Relaxed surfaces of HfZr3N4 (Cmmm)

Miller indices refer to the conventional cell with roughly a = 6.5 Å, b = 9.1 Å, c = 3.2 Å. A slab's termination, or an adsorbate's site, needn't be the most stable one. Unless it was free, the lattice is the bulk crystal's, which may come from another functional.

A (201) slab (4 Hf, 16 N and 12 Zr atoms), relaxed in RPBE:
32
Lattice="6.5167 0 0 0.0021 6.5167 0 0 0 21.9722" pbc="T T F"
N 4.854 4.852 7.44
N 1.643 1.643 7.533
N 4.853 1.642 7.469
N 1.644 4.853 7.469
Hf 3.258 3.257 7.64
Zr 6.494 3.267 7.641
Zr 3.269 6.493 7.641
Zr 6.491 6.489 7.658
N 3.226 0.019 9.803
N 0.02 3.226 9.803
N 3.231 3.23 9.756
Zr 4.895 4.894 9.836
N 0.023 0.023 9.856
Hf 1.619 1.618 9.871
Zr 4.892 1.613 9.855
Zr 1.614 4.891 9.855
Hf 0.007 0.007 12.101
Zr 3.251 0.013 12.117
N 1.603 1.603 12.116
Zr 3.25 3.249 12.136
Zr 0.014 3.251 12.117
N 4.917 1.607 12.169
N 1.608 4.916 12.169
N 4.914 4.912 12.216
Zr 4.876 1.649 14.331
Zr 1.654 1.654 14.315
Zr 1.651 4.876 14.331
Hf 4.887 4.885 14.332
N 6.502 6.499 14.439
N 3.291 3.29 14.533
N 6.501 3.29 14.503
N 3.292 6.5 14.503

A (201) slab with H added as an adsorbate (1 H, 4 Hf, 16 N and 12 Zr atoms), relaxed in RPBE with the first 16 atoms held:
33
Lattice="6.5167 0 0 0.0021 6.5167 0 0 0 21.9722" pbc="T T F"
N 4.853 1.642 6.219
N 1.644 4.853 6.219
N 4.854 4.852 6.19
N 1.643 1.643 6.283
Hf 3.258 3.257 6.39
Zr 6.494 3.267 6.391
Zr 3.269 6.493 6.391
Zr 6.491 6.489 6.408
N 3.231 3.23 8.506
N 0.023 0.023 8.606
N 3.226 0.019 8.553
Hf 1.619 1.618 8.621
Zr 4.892 1.613 8.605
N 0.02 3.226 8.553
Zr 1.614 4.891 8.605
Zr 4.895 4.894 8.586
N 1.605 1.604 10.897
N 4.917 1.607 10.931
Zr 3.273 3.272 10.881
Zr 6.504 3.275 10.866
N 1.609 4.916 10.931
N 4.911 4.909 10.944
Zr 3.277 6.503 10.866
Hf 6.498 6.496 10.863
Zr 1.648 1.648 13.057
Zr 4.877 1.646 13.1
Zr 1.647 4.877 13.099
N 6.516 6.514 13.145
N 3.282 3.281 13.239
N 6.508 3.272 13.203
N 3.274 6.507 13.203
Hf 4.883 4.882 13.332
H 4.954 4.952 15.239

A (201) slab with H added as an adsorbate (1 H, 4 Hf, 16 N and 12 Zr atoms), relaxed in RPBE with the first 16 atoms held:
33
Lattice="6.5167 0 0 0.0021 6.5167 0 0 0 21.9722" pbc="T T F"
N 4.853 1.642 6.219
N 1.644 4.853 6.219
N 4.854 4.852 6.19
N 1.643 1.643 6.283
Hf 3.258 3.257 6.39
Zr 6.494 3.267 6.391
Zr 3.269 6.493 6.391
Zr 6.491 6.489 6.408
N 3.231 3.23 8.506
N 0.023 0.023 8.606
N 3.226 0.019 8.553
Hf 1.619 1.618 8.621
Zr 4.892 1.613 8.605
N 0.02 3.226 8.553
Zr 1.614 4.891 8.605
Zr 4.895 4.894 8.586
Hf 0.026 0.026 10.861
Zr 3.235 0.034 10.862
N 1.604 1.603 10.889
N 4.918 1.609 10.932
Zr 0.035 3.235 10.862
Zr 3.23 3.229 10.875
N 1.61 4.918 10.932
N 4.91 4.909 10.972
Zr 4.877 1.646 13.102
Zr 1.648 4.876 13.102
Hf 4.887 4.885 13.07
N 6.489 6.487 13.148
N 3.294 3.293 13.234
N 6.491 3.298 13.204
N 3.3 6.49 13.203
Zr 1.651 1.651 13.29
H 1.581 1.579 15.222

A (201) slab with Cl added as an adsorbate (1 Cl, 4 Hf, 16 N and 12 Zr atoms), relaxed in RPBE with the first 16 atoms held:
33
Lattice="6.5167 0 0 0.0021 6.5167 0 0 0 21.9722" pbc="T T F"
N 4.853 1.642 6.219
N 1.644 4.853 6.219
N 4.854 4.852 6.19
N 1.643 1.643 6.283
Hf 3.258 3.257 6.39
Zr 6.494 3.267 6.391
Zr 3.269 6.493 6.391
Zr 6.491 6.489 6.408
N 3.231 3.23 8.506
N 0.023 0.023 8.606
N 3.226 0.019 8.553
Hf 1.619 1.618 8.621
Zr 4.892 1.613 8.605
N 0.02 3.226 8.553
Zr 1.614 4.891 8.605
Zr 4.895 4.894 8.586
N 1.607 1.606 10.904
N 4.919 1.608 10.929
Zr 3.272 3.27 10.869
Zr 6.509 3.273 10.855
N 1.612 4.917 10.93
Zr 3.276 6.508 10.856
Hf 6.505 6.501 10.855
N 4.913 4.91 10.99
N 0 -0.001 13.127
Zr 1.649 1.646 13.055
Zr 4.883 1.65 13.09
Zr 1.651 4.88 13.09
N 3.282 3.28 13.211
N 6.514 3.273 13.178
N 3.277 6.511 13.181
Hf 4.887 4.887 13.325
Cl 4.969 4.965 15.783

A (201) slab with Cl added as an adsorbate (1 Cl, 4 Hf, 16 N and 12 Zr atoms), relaxed in RPBE with the first 16 atoms held:
33
Lattice="6.5167 0 0 0.0021 6.5167 0 0 0 21.9722" pbc="T T F"
N 4.853 1.642 6.219
N 1.644 4.853 6.219
N 4.854 4.852 6.19
N 1.643 1.643 6.283
Hf 3.258 3.257 6.39
Zr 6.494 3.267 6.391
Zr 3.269 6.493 6.391
Zr 6.491 6.489 6.408
N 3.231 3.23 8.506
N 0.023 0.023 8.606
N 3.226 0.019 8.553
Hf 1.619 1.618 8.621
Zr 4.892 1.613 8.605
N 0.02 3.226 8.553
Zr 1.614 4.891 8.605
Zr 4.895 4.894 8.586
Hf 0.022 0.021 10.849
Zr 3.239 0.028 10.847
Zr 0.029 3.239 10.848
N 1.604 1.603 10.94
N 4.918 1.608 10.928
Zr 3.235 3.233 10.858
N 1.611 4.917 10.928
N 4.909 4.907 10.977
Zr 4.874 1.644 13.089
Zr 1.648 4.873 13.088
Hf 4.889 4.886 13.07
N 6.485 6.483 13.129
N 3.294 3.29 13.204
N 6.49 3.295 13.178
N 3.301 6.487 13.178
Zr 1.644 1.643 13.294
Cl 1.569 1.568 15.772
